Relaxed surfaces of Ti2WB2 (P4/mbm)

Miller indices refer to the conventional cell with roughly a = 6.0 Å, c = 3.2 Å. A slab's termination, or an adsorbate's site, needn't be the most stable one. Unless it was free, the lattice is the bulk crystal's, which may come from another functional.

A (201) slab (20 B, 20 Ti and 10 W atoms), relaxed in r2SCAN:
50
Lattice="6.0167 0 0 0 8.746 0 0 0 24.4105" pbc="T T F"
B 3.738 3.794 7.524
B 5.287 8.167 7.524
Ti 4.159 1.488 7.616
Ti 4.866 5.861 7.616
W 5.972 3.389 7.8
W 3.053 7.762 7.8
Ti 1.032 0.912 8.192
B 2.352 2.968 8.201
Ti 1.976 5.285 8.192
B 0.657 7.341 8.201
B 5.382 1.817 9.557
B 3.643 6.19 9.557
Ti 4.105 3.821 9.776
Ti 4.92 8.194 9.776
W 3 1.349 9.993
W 0.009 5.722 9.993
Ti 1.089 3.262 10.31
Ti 1.92 7.635 10.31
B 0.647 0.924 10.486
B 2.361 5.297 10.486
B 5.379 4.13 11.743
B 3.646 8.503 11.743
Ti 4.934 1.781 11.911
Ti 4.091 6.154 11.911
W 3.008 3.689 12.205
W 0 8.062 12.205
Ti 1.926 1.224 12.499
Ti 1.082 5.597 12.499
B 0.638 3.248 12.667
B 2.371 7.621 12.667
B 3.655 2.081 13.925
B 5.37 6.454 13.925
Ti 4.928 4.116 14.1
Ti 4.097 8.489 14.1
W 6.008 1.656 14.418
W 3.017 6.029 14.418
Ti 1.912 3.557 14.634
Ti 1.096 7.93 14.634
B 2.374 1.188 14.853
B 0.635 5.561 14.853
B 5.36 0.037 16.209
Ti 4.041 2.093 16.218
B 3.665 4.41 16.209
Ti 4.984 6.466 16.218
W 0.044 3.989 16.61
W 2.964 8.362 16.61
Ti 1.151 1.517 16.795
Ti 1.858 5.89 16.795
B 2.278 3.585 16.887
B 0.73 7.957 16.887

A (211) slab (40 B, 40 Ti and 20 W atoms), relaxed in r2SCAN:
100
Lattice="8.746 0 0 -4.1391 12.8012 0 0 0 25.002" pbc="T T F"
W 1.135 0.399 7.616
Ti 0.989 5.942 8.133
Ti 3.202 12.234 8.121
B -1.437 6.186 8.199
B 0.819 12.565 8.198
B -2.66 9.582 8.332
B 3.774 3.168 8.35
W -0.942 4.008 8.362
Ti 5.291 5.017 8.388
W 1.345 10.331 8.382
Ti -1.11 11.324 8.382
B -3.474 11.107 8.5
Ti 1.49 2.885 8.588
Ti 3.797 9.176 8.551
B 8.251 1.522 8.679
B 2.992 4.643 8.687
Ti 5.899 2.058 8.766
B 1.714 8.045 8.832
Ti -0.559 8.46 8.821
W 3.4 1.099 9.19
W 5.795 7.541 9.313
Ti 3.296 6.608 10.009
Ti 0.954 0.18 10.054
B 7.332 0.668 10.067
B 0.908 7.083 10.102
B 6.206 3.915 10.196
B -0.244 10.314 10.257
W 1.361 4.711 10.424
Ti -1.108 5.817 10.41
W 3.648 11.067 10.42
Ti 1.188 12.198 10.414
Ti 3.854 3.57 10.607
Ti -2.616 9.97 10.604
B 5.301 5.46 10.652
B -1.145 11.861 10.664
B 1.823 2.293 10.817
Ti -0.539 2.775 10.796
B 4.123 8.693 10.811
Ti 1.768 9.189 10.856
W 5.744 1.862 11.447
W -0.704 8.265 11.495
Ti 3.284 0.948 12.122
B 0.953 1.417 12.118
Ti 5.583 7.345 12.136
B 3.243 7.798 12.102
B -0.237 4.664 12.272
B 2.062 11.067 12.278
Ti 7.655 0.15 12.391
Ti 1.211 6.56 12.416
W 3.689 5.435 12.501
W -2.753 11.835 12.501
Ti 6.167 4.309 12.586
Ti -0.277 10.719 12.611
B -1.131 6.206 12.73
B 1.177 12.603 12.724
B 4.135 3.071 12.9
Ti 1.795 3.524 12.866
B -2.321 9.452 12.884
Ti 4.094 9.921 12.88
W -0.664 2.604 13.507
W 1.634 9.007 13.556
Ti 5.611 1.68 14.146
B 3.255 2.177 14.191
Ti -0.829 8.094 14.206
B 5.555 8.577 14.185
B 2.077 5.41 14.35
B 4.384 11.81 14.338
Ti 1.248 0.9 14.398
Ti 3.524 7.299 14.395
Ti -0.26 5.053 14.592
W 6.017 6.158 14.578
Ti 2.051 11.472 14.588
W -0.409 12.603 14.582
B 7.622 0.556 14.745
B 1.172 6.954 14.806
B 6.47 3.787 14.9
B 0.046 10.201 14.935
Ti -2.322 10.69 14.948
Ti 4.082 4.261 14.993
W 1.583 3.328 15.689
W 3.978 9.77 15.812
Ti 7.937 2.41 16.181
B 5.664 2.824 16.17
Ti 1.479 8.811 16.236
B 4.386 6.226 16.316
B -0.873 9.347 16.323
Ti 5.888 7.984 16.414
Ti 3.581 1.694 16.451
B -2.033 12.564 16.502
W 6.033 0.538 16.62
Ti 2.087 5.852 16.615
W -0.426 6.861 16.64
Ti 4.349 12.346 16.62
B 1.292 1.287 16.67
B 3.604 7.701 16.652
B 0.07 4.683 16.803
B 2.42 11.106 16.804
Ti 6.389 4.927 16.869
Ti 0.037 11.437 16.881
W -2.502 10.47 17.386

A (101) slab (16 B, 16 Ti and 8 W atoms), relaxed in r2SCAN with the first 16 atoms held:
40
Lattice="6.0167 0 0 0 6.8024 0 0 0 25.7603" pbc="T T F"
B 0.646 5.792 10.78
Ti 4.1 1.996 10.988
Ti 1.092 1.267 11.372
B 3.654 4.273 11.581
W 0 3.702 11.882
B 2.363 3.131 12.183
Ti 4.925 6.137 12.391
Ti 1.916 5.408 12.776
B 5.371 1.612 12.984
W 3.008 1.041 13.286
B 0.646 0.47 13.587
Ti 4.1 3.476 13.795
Ti 1.092 2.747 14.18
B 3.654 5.754 14.388
W 0 5.183 14.689
B 2.363 4.612 14.99
B 5.311 4.999 7.513
W 3.166 4.483 7.769
B 0.822 4.443 7.9
Ti 4.14 0.4 8.24
Ti 1.004 6.574 8.604
W 5.97 2.431 8.802
B 3.652 2.664 8.824
B 2.35 1.6 9.32
Ti 4.906 4.629 9.697
Ti 1.922 3.894 9.989
B 5.37 0.111 10.144
W 2.995 6.35 10.429
Ti 4.924 0.82 15.188
Ti 1.915 0.103 15.519
B 5.383 3.131 15.831
W 3.02 2.515 16.131
B 0.641 1.966 16.413
Ti 4.057 5.011 16.585
Ti 1.158 4.268 16.957
B 3.649 0.408 17.272
W 0.023 6.694 17.544
B 2.299 6.186 17.655
Ti 4.938 2.255 17.878
Ti 1.865 1.462 18.247

A (301) slab (24 B, 24 Ti and 12 W atoms), relaxed in r2SCAN:
60
Lattice="6.0167 0 0 0 11.2631 0 0 0 25.1562" pbc="T T F"
B 5.289 11.097 7.663
Ti 0.711 1.623 7.914
W 3.144 0.017 8.049
Ti 4.886 8.938 8.086
B 3.723 6.978 8.363
B 0.724 10.602 8.372
W 5.99 6.662 8.731
Ti 2.021 8.568 8.732
Ti 4.156 4.738 8.877
B 5.333 2.744 9.24
B 2.366 6.313 9.231
W 2.995 2.286 9.456
Ti 1.057 4.294 9.563
Ti 4.95 0.456 9.832
B 3.652 9.72 9.904
B 0.664 2.06 10.178
Ti 1.935 0.032 10.403
W 0.028 9.335 10.429
Ti 4.105 7.44 10.576
B 5.381 5.433 10.745
B 2.37 9.029 10.989
Ti 1.103 6.996 11.205
W 3.016 5.059 11.262
Ti 4.933 3.171 11.43
B 3.643 1.167 11.634
B 0.642 4.741 11.838
Ti 1.925 2.729 12.091
W 0.019 0.808 12.183
Ti 4.096 10.152 12.239
B 5.388 8.116 12.442
B 2.38 0.477 12.714
Ti 1.087 9.705 12.917
W 3.027 7.785 12.973
Ti 4.934 5.865 13.065
B 3.65 3.853 13.318
B 0.634 7.427 13.522
Ti 1.925 5.423 13.726
W 0.007 3.535 13.895
Ti 4.111 1.598 13.951
B 5.378 10.828 14.167
B 2.372 3.161 14.411
Ti 1.097 1.154 14.58
W 3.037 10.522 14.727
Ti 4.943 8.562 14.754
B 3.672 6.534 14.978
Ti 1.942 8.138 15.324
B 0.644 10.136 15.252
Ti 4.065 4.3 15.593
W 6.004 6.308 15.7
B 5.374 2.28 15.925
B 2.325 5.85 15.917
Ti 1.148 3.856 16.28
Ti 5.03 0.026 16.424
W 2.982 1.931 16.425
B 0.715 1.616 16.793
B 3.733 9.254 16.784
W 0.135 8.576 17.107
Ti 1.877 10.919 17.071
Ti 3.72 6.97 17.242
B 2.281 8.76 17.493

A (111) slab (32 B, 32 Ti and 16 W atoms), relaxed in r2SCAN:
80
Lattice="6.8024 0 0 -2.9615 13.2786 0 0 0 24.9156" pbc="T T F"
B 1.751 0.532 7.525
B 2.39 2.033 7.502
Ti 0.22 2.512 7.831
Ti -1.322 9.239 7.822
B 5.252 3.923 8.109
B 3.784 10.607 8.082
W 4.421 1.724 8.493
W -1.029 11.818 8.519
W 0.4 5.08 8.581
W 3.133 8.415 8.575
Ti 3.38 12.93 8.649
Ti 2.862 3.895 8.672
Ti 4.811 6.243 8.708
Ti 1.468 10.565 8.683
B 2.534 6.149 9.369
B 1.112 12.772 9.391
Ti 0.692 7.611 9.609
Ti 2.164 1.01 9.694
B -0.142 1.646 9.902
B 0.994 3.11 9.917
B -1.602 8.286 9.866
B -0.426 9.719 9.854
Ti 5.533 3.712 10.323
Ti 4.095 10.374 10.319
B 3.658 5.225 10.464
B 2.225 11.879 10.453
Ti 4.805 0.848 11.177
W 3.09 2.969 11.19
Ti 1.389 5.087 11.186
W -1.045 6.283 11.163
Ti 3.331 7.483 11.186
W 1.641 9.599 11.152
Ti -0.06 11.724 11.178
W -2.51 12.923 11.172
B 2.527 0.693 11.939
B 1.056 7.335 11.91
Ti 0.641 2.196 12.113
Ti -0.803 8.841 12.101
B -1.928 10.918 12.449
B 5.167 2.843 12.466
B -0.485 4.276 12.463
B 3.725 9.485 12.452
Ti 4.043 4.92 12.814
Ti 2.599 11.565 12.803
B 2.183 6.426 13.005
B 0.712 13.068 12.977
W 5.749 0.838 13.744
Ti 3.3 2.036 13.738
Ti -0.091 6.277 13.73
Ti 1.85 8.674 13.729
W 0.149 10.792 13.725
Ti -1.565 12.913 13.738
W 1.598 4.161 13.763
W 4.284 7.477 13.752
B 1.014 1.882 14.462
B -0.418 8.536 14.452
Ti 5.947 3.386 14.596
Ti 4.509 10.048 14.593
B 4.842 5.475 15.049
B 2.245 10.651 14.999
B 3.381 12.114 15.014
B 3.665 4.041 15.062
Ti 1.075 12.75 15.221
Ti 2.548 6.15 15.306
B 2.127 0.989 15.525
B 0.705 7.611 15.547
Ti 1.771 3.196 16.232
Ti -1.572 7.517 16.208
Ti 0.378 9.866 16.244
Ti -0.141 0.83 16.267
W 0.107 5.346 16.341
W 2.84 8.68 16.335
W 4.268 1.943 16.397
W -1.182 12.036 16.422
B -0.545 3.154 16.834
B -2.012 9.838 16.807
Ti 4.562 4.521 17.094
Ti 3.019 11.249 17.085
B 0.85 11.727 17.414
B 1.489 13.229 17.391

A (221) slab (24 B, 24 Ti and 12 W atoms), relaxed in r2SCAN with the first 22 atoms held:
60
Lattice="8.5089 0 0 4.2544 7.6414 0 0 0 24.9833" pbc="T T F"
Ti 2.127 3.228 10.545
B 6.382 4.898 10.904
Ti 4.837 6.725 11.029
Ti 7.926 6.725 11.029
B 2.127 0.91 11.154
Ti 6.382 2.58 11.513
B 5.469 0.402 11.913
B 7.295 0.402 11.913
W 4.254 4.222 11.913
W 8.509 4.222 11.913
Ti 10.636 5.865 12.312
B 6.382 7.535 12.671
Ti 3.672 1.72 12.796
Ti 9.092 1.72 12.796
B 2.127 3.546 12.921
Ti 6.382 5.216 13.28
B 5.469 3.038 13.68
B 7.295 3.038 13.68
W 4.254 6.859 13.68
W 8.509 6.859 13.68
Ti 6.382 0.86 14.079
B 2.127 2.53 14.438
Ti 4.942 1.412 7.572
Ti 7.822 1.412 7.572
B 10.636 7.17 7.554
B 6.382 3.041 7.767
Ti 10.636 4.93 8.072
W 4.267 6.582 8.329
W 8.497 6.582 8.329
B 2.979 2.7 8.452
B 9.785 2.7 8.452
Ti 2.127 0.563 8.888
B 6.382 2.18 9.236
Ti 4.844 4.083 9.215
Ti 7.92 4.083 9.215
B 6.382 5.912 9.406
Ti 10.636 7.552 9.797
W 4.254 1.57 10.125
W 8.509 1.57 10.125
B 3.054 5.411 10.124
B 9.71 5.411 10.124
Ti 3.657 4.366 14.603
Ti 9.106 4.366 14.603
B 10.636 6.202 14.729
Ti 2.127 0.186 14.965
B 5.447 5.678 15.44
B 7.316 5.678 15.44
W 4.3 1.847 15.615
W 8.463 1.847 15.615
Ti 6.382 3.552 15.78
B 6.382 1.316 16.282
B 10.636 5.191 16.301
Ti 9.036 6.979 16.337
Ti 12.236 6.979 16.337
Ti 2.127 2.833 16.738
B 1.286 0.674 17.049
B 2.969 0.674 17.049
W 4.274 4.488 17.088
W 8.489 4.488 17.088
Ti 6.382 6.21 17.47
